Relaxed crystal structures

Ba3Fe2O6 (P21/c), relaxed in r2SCAN+U:
{"group": "P2_1/c", "cell": {"a": 7.009, "b": 5.114, "c": 11.587, "beta": 93.22}, "sites": [["Ba", "2a", 0, 0, 0], ["Ba", "4e", 0.3915, -0.0054, 0.6417], ["Fe", "4e", 0.1358, 0.5408, 0.7896], ["O", "4e", 0.0966, 0.9074, 0.7768], ["O", "4e", 0.2206, 0.4673, 0.9405], ["O", "4e", 0.3187, 0.4889, 0.6799]]}

Ba3Fe2O6 (P21/c), relaxed in HSE06:
{"group": "P2_1/c", "cell": {"a": 7.008, "b": 5.16, "c": 11.514, "beta": 93.47}, "sites": [["Ba", "2a", 0, 0, 0], ["Ba", "4e", 0.388, -0.0037, 0.6432], ["Fe", "4e", 0.1372, 0.5393, 0.7896], ["O", "4e", 0.0928, 0.9, 0.777], ["O", "4e", 0.2233, 0.4632, 0.9399], ["O", "4e", 0.3195, 0.491, 0.6802]]}
